Relaxed structures: Fm-3m Li2Te(110) on I-42d CuGaSe2(110)

3 cells of Li2Te(110) on 2 of CuGaSe2(110), with [1-1-2] along [1-10]; the film is strained by −0.4% and −1.7% in the plane and +0.6% along its normal. The learned potential PET-MAD placed the film on the substrate, for up to three pairs of terminations. DFT then relaxed up to 6 Å on each side of the interface, with the rest of the substrate held and the rest of the film rigid, and the same atoms of each slab alone.

The interface (24 Cu, 24 Ga, 48 Li, 48 Se and 24 Te atoms), relaxed in r2SCAN+rVV10:
168
Lattice="4.6083 6.4309 0 -8.9742 6.4309 0 0 0 53.76" pbc="T T F"
Se -3.401 2.473 6.545
Se -5.584 8.904 6.545
Se -7.938 5.701 6.887
Se -1.146 5.7 6.887
Cu -1.494 3.41 7.49
Ga -5.898 6.819 7.465
Ga 0.893 6.819 7.465
Cu -3.676 9.841 7.49
Cu -6.474 9.459 8.687
Cu 0.317 9.459 8.687
Se 0.098 2.423 8.899
Se -4.485 5.522 8.895
Se 2.306 5.522 8.895
Ga -2.25 6.434 8.884
Ga 4.541 6.435 8.884
Se -2.085 8.853 8.899
Cu -5.586 6.423 10.84
Cu 1.205 6.423 10.84
Se -5.537 8.832 10.831
Se 1.254 8.832 10.831
Ga -1.067 3.226 10.855
Se -7.863 5.647 10.875
Se -1.071 5.647 10.875
Ga -3.25 9.657 10.855
Cu 0 0 12.833
Se 0.021 2.399 12.849
Ga -4.487 3.215 12.833
Ga 2.304 3.215 12.833
Se -4.448 5.639 12.818
Se 2.343 5.639 12.818
Cu -2.183 6.431 12.833
Se -2.161 8.83 12.849
Se -3.356 2.424 14.827
Cu -1.091 3.215 14.811
Se -1.07 5.615 14.796
Ga -5.579 6.431 14.811
Ga 1.213 6.431 14.811
Se -5.539 8.855 14.827
Cu -3.274 9.646 14.811
Se -3.253 12.045 14.796
Ga 0 0 16.789
Se 0.039 2.424 16.774
Cu -4.487 3.215 16.789
Cu 2.304 3.215 16.789
Se -4.466 5.615 16.805
Se 2.326 5.615 16.805
Ga -2.183 6.431 16.789
Se -2.144 8.855 16.774
Ga -1.091 3.215 18.767
Se -7.843 5.639 18.782
Se -1.052 5.639 18.782
Cu -5.579 6.431 18.767
Cu 1.213 6.431 18.767
Se -5.557 8.83 18.752
Se 1.234 8.83 18.752
Ga -3.274 9.646 18.767
Cu 0 0 20.745
Ga -4.487 3.215 20.745
Ga 2.304 3.215 20.745
Se -4.448 5.639 20.73
Se 2.343 5.639 20.73
Cu -2.183 6.431 20.745
Se 0.021 2.399 20.76
Se -2.161 8.83 20.76
Se -3.356 2.424 22.738
Cu -1.091 3.215 22.723
Se -1.07 5.615 22.707
Ga -5.579 6.431 22.723
Ga 1.213 6.431 22.723
Se -5.539 8.855 22.738
Cu -3.274 9.646 22.723
Se -3.253 12.045 22.707
Se 0.13 2.404 24.578
Se 2.357 5.608 24.746
Ga -8.946 6.42 24.704
Ga -2.179 6.471 24.685
Se -2.201 8.881 24.653
Cu 0.046 9.679 24.652
Se -4.47 5.64 24.755
Cu -6.584 9.634 24.792
Ga -1.171 3.25 26.4
Se 1.221 8.79 26.54
Se -0.942 5.642 26.604
Se -7.814 5.65 26.721
Ga -3.289 9.646 26.697
Cu -5.462 6.401 26.841
Se -5.587 8.806 26.829
Cu 1.465 6.391 26.869
Cu 3.976 6.507 27.993
Cu -2.564 6.472 28.084
Se -0.28 2.432 28.429
Se -1.983 8.753 28.479
Ga -4.349 3.253 28.561
Ga 2.005 3.186 28.713
Se -4.547 5.619 28.911
Se 2.141 5.562 29.055
Li -1.059 0.81 30.789
Te -3.387 2.441 30.945
Li -0.848 3.816 30.852
Li -5.124 7.129 31.084
Li -1.242 7.444 31.124
Li -1.155 10.541 31.168
Li -5.417 10.6 31.206
Te 1.552 2.265 31.253
Te -3.341 9.026 31.6
Te -0.982 5.592 33.243
Li -3.279 4.056 33.346
Li 1.339 4.079 33.416
Te 3.507 5.841 33.391
Li 1.194 7.282 33.405
Te -5.48 5.651 33.478
Li -7.696 7.217 33.546
Li -3.243 7.272 33.568
Li -3.23 10.62 33.634
Li -1.041 0.867 35.748
Te -3.29 2.482 35.748
Te 1.238 2.482 35.748
Li -5.538 4.096 35.749
Li -1.01 4.096 35.749
Li -5.488 7.298 35.748
Li -0.961 7.298 35.748
Te -3.209 8.912 35.748
Li -5.457 10.526 35.749
Li -3.265 4.082 38.054
Li 1.263 4.082 38.054
Te -5.513 5.697 38.054
Te -0.985 5.697 38.054
Te 3.542 5.697 38.054
Li -7.761 7.311 38.055
Li -3.234 7.311 38.055
Li 1.294 7.311 38.055
Li -3.184 10.513 38.054
Li -1.041 0.867 40.361
Te -3.29 2.482 40.361
Te 1.238 2.482 40.361
Li -5.538 4.096 40.362
Li -1.01 4.096 40.362
Li -5.488 7.298 40.361
Li -0.961 7.298 40.361
Te -3.209 8.912 40.361
Li -5.457 10.526 40.362
Li -3.265 4.082 42.667
Li 1.263 4.082 42.667
Te -5.513 5.697 42.667
Te -0.985 5.697 42.667
Te 3.542 5.697 42.667
Li -7.761 7.311 42.669
Li -3.234 7.311 42.669
Li 1.294 7.311 42.669
Li -3.184 10.513 42.667
Li -1.041 0.83 44.976
Te -3.293 2.481 44.981
Te 1.235 2.481 44.981
Li -5.543 4.123 44.97
Li -1.015 4.123 44.97
Li -5.488 7.261 44.976
Li -0.961 7.261 44.976
Te -3.212 8.912 44.981
Li -5.462 10.554 44.97
Li -3.259 4.258 47.088
Li 1.268 4.258 47.088
Li -7.777 7.134 47.093
Li -3.249 7.134 47.093
Li 1.278 7.134 47.093
Li -3.178 10.689 47.088
Te -5.519 5.695 47.272
Te -0.992 5.695 47.272
Te 3.536 5.695 47.272

The strained slab of Fm-3m Li2Te(110) alone (48 Li and 24 Te atoms), relaxed in r2SCAN+rVV10:
72
Lattice="4.6083 6.4309 0 -8.9742 6.4309 0 0 0 30.24" pbc="T T F"
Te -3.297 2.483 7.057
Te 1.228 2.483 7.057
Te -3.212 8.915 7.058
Li -1.039 1.045 7.242
Li -1.031 3.922 7.242
Li -5.483 7.479 7.244
Li -0.956 7.477 7.242
Li -5.477 10.35 7.242
Li -0.949 10.354 7.244
Te -5.526 5.698 9.347
Te -0.998 5.699 9.346
Te 3.53 5.699 9.346
Li -3.274 4.055 9.351
Li 1.254 4.055 9.352
Li -7.775 7.345 9.355
Li -3.246 7.345 9.356
Li 1.28 7.346 9.357
Li -3.196 10.484 9.352
Li -1.057 0.868 11.659
Te -3.305 2.483 11.659
Te 1.222 2.483 11.659
Li -5.553 4.097 11.66
Li -1.026 4.097 11.66
Li -5.503 7.299 11.659
Li -0.976 7.299 11.659
Te -3.224 8.914 11.659
Li -5.473 10.528 11.66
Li -3.28 4.084 13.965
Li 1.247 4.084 13.965
Te -5.528 5.698 13.965
Te -1.001 5.698 13.965
Te 3.526 5.698 13.965
Li -7.777 7.313 13.966
Li -3.249 7.312 13.966
Li 1.278 7.313 13.966
Li -3.199 10.515 13.965
Li -1.057 0.868 16.272
Te -3.305 2.483 16.272
Te 1.222 2.483 16.272
Li -5.553 4.097 16.273
Li -1.026 4.097 16.273
Li -5.503 7.299 16.272
Li -0.976 7.299 16.272
Te -3.224 8.914 16.272
Li -5.473 10.528 16.273
Li -3.28 4.084 18.579
Li 1.247 4.084 18.579
Te -5.528 5.698 18.579
Te -1.001 5.698 18.579
Te 3.526 5.698 18.579
Li -7.777 7.313 18.58
Li -3.249 7.312 18.58
Li 1.278 7.313 18.58
Li -3.199 10.515 18.579
Li -1.057 0.832 20.887
Te -3.308 2.482 20.892
Te 1.219 2.482 20.892
Li -5.558 4.125 20.881
Li -1.031 4.125 20.881
Li -5.504 7.263 20.887
Li -0.976 7.263 20.887
Te -3.227 8.913 20.892
Li -5.478 10.555 20.881
Li -3.275 4.259 22.999
Li 1.253 4.259 22.999
Li -7.792 7.136 23.004
Li -3.265 7.136 23.004
Li 1.263 7.136 23.004
Li -3.194 10.69 22.999
Te -5.535 5.697 23.183
Te -1.007 5.697 23.183
Te 3.52 5.697 23.183
